Relaxed structures: GaAlTe2

In GaAlTe2, one Ga atom in 8 was replaced by Si or Zn. All runs used one cell of 32 atoms, in which the atoms and the lattice relaxed.

GaAlTe2 (P-6m2), relaxed in rVV10:
{"group": "P-6m2", "cell": {"a": 4.159, "c": 16.977}, "sites": [["Al", "2h", "1/3", "2/3", 0.4243], ["Ga", "2g", 0, 0, 0.0729], ["Te", "2g", 0, 0, 0.3491], ["Te", "2i", "2/3", "1/3", 0.1484]]}

Si substituting for Ga in GaAlTe2 (P-6m2), 1 in 8, relaxed in r2SCAN+D3(BJ):
{"group": "P3m1", "cell": {"a": 8.157, "c": 17.059}, "sites": [["Al", "1c", "2/3", "1/3", 0.4248], ["Al", "1c", "2/3", "1/3", 0.5745], ["Al", "3d", 0.1667, 0.3335, 0.5746], ["Al", "3d", 0.1668, 0.3336, 0.4246], ["Ga", "1a", 0, 0, 0.9327], ["Ga", "3d", 0.0046, 0.5023, 0.928], ["Ga", "3d", 0.0083, 0.5041, 0.0705], ["Si", "1a", 0, 0, 0.076], ["Te", "1a", 0, 0, 0.3508], ["Te", "1a", 0, 0, 0.6483], ["Te", "1b", "1/3", "2/3", 0.1493], ["Te", "1b", "1/3", "2/3", 0.8513], ["Te", "3d", 0.3298, 0.1649, 0.8576], ["Te", "3d", 0.3306, 0.1653, 0.1432], ["Te", "3d", 0.5002, 0.0004, 0.6485], ["Te", "3d", 0.5003, 0.0005, 0.3506]]}

Si substituting for Ga in GaAlTe2 (P-6m2), 1 in 8, relaxed in rVV10:
{"group": "P3m1", "cell": {"a": 8.331, "c": 16.939}, "sites": [["Al", "1c", "2/3", "1/3", 0.4244], ["Al", "1c", "2/3", "1/3", 0.576], ["Al", "3d", 0.1668, 0.3336, 0.5761], ["Al", "3d", 0.1668, 0.3336, 0.424], ["Ga", "1a", 0, 0, 0.9303], ["Ga", "3d", 0.0045, 0.5023, 0.9251], ["Ga", "3d", 0.0093, 0.5047, 0.072], ["Si", "1a", 0, 0, 0.0778], ["Te", "1a", 0, 0, 0.3492], ["Te", "1a", 0, 0, 0.6508], ["Te", "1b", "1/3", "2/3", 0.1539], ["Te", "1b", "1/3", "2/3", 0.8465], ["Te", "3d", 0.3267, 0.1633, 0.1473], ["Te", "3d", 0.3297, 0.1648, 0.8528], ["Te", "3d", 0.5002, 0.0004, 0.6513], ["Te", "3d", 0.5004, 0.0008, 0.3485]]}

Zn substituting for Ga in GaAlTe2 (P-6m2), 1 in 8, spin-polarized, relaxed in r2SCAN+D3(BJ):
{"group": "P3m1", "cell": {"a": 8.187, "c": 16.728}, "sites": [["Al", "1c", "2/3", "1/3", 0.4224], ["Al", "1c", "2/3", "1/3", 0.5756], ["Al", "3d", 0.167, 0.334, 0.5758], ["Al", "3d", 0.167, 0.3341, 0.4227], ["Ga", "1a", 0, 0, 0.9338], ["Ga", "3d", 0.5019, 0.0037, 0.9276], ["Ga", "3d", 0.503, 0.006, 0.0737], ["Te", "1a", 0, 0, 0.3489], ["Te", "1a", 0, 0, 0.6497], ["Te", "1b", "1/3", "2/3", 0.1423], ["Te", "1b", "1/3", "2/3", 0.8565], ["Te", "3d", 0, 0.5, 0.3481], ["Te", "3d", 0.3314, 0.1657, 0.854], ["Te", "3d", 0.3338, 0.1669, 0.1454], ["Te", "3d", 0.5001, 0.0003, 0.6504], ["Zn", "1a", 0, 0, 0.0776]]}

Zn substituting for Ga in GaAlTe2 (P-6m2), 1 in 8, spin-polarized, relaxed in rVV10:
{"group": "P3m1", "cell": {"a": 8.343, "c": 16.685}, "sites": [["Al", "1c", "2/3", "1/3", 0.4218], ["Al", "1c", "2/3", "1/3", 0.5764], ["Al", "3d", 0.1667, 0.3335, 0.5766], ["Al", "3d", 0.1668, 0.3336, 0.4222], ["Ga", "1a", 0, 0, 0.9337], ["Ga", "3d", 0.502, 0.0041, 0.9253], ["Ga", "3d", 0.5029, 0.0058, 0.0748], ["Te", "1a", 0, 0, 0.3468], ["Te", "1a", 0, 0, 0.6522], ["Te", "1b", "1/3", "2/3", 0.1461], ["Te", "1b", "1/3", "2/3", 0.8521], ["Te", "3d", 0.0002, 0.5001, 0.3464], ["Te", "3d", 0.3308, 0.1654, 0.8498], ["Te", "3d", 0.3342, 0.1671, 0.1492], ["Te", "3d", 0.5001, 0.0003, 0.6524], ["Zn", "1a", 0, 0, 0.0804]]}
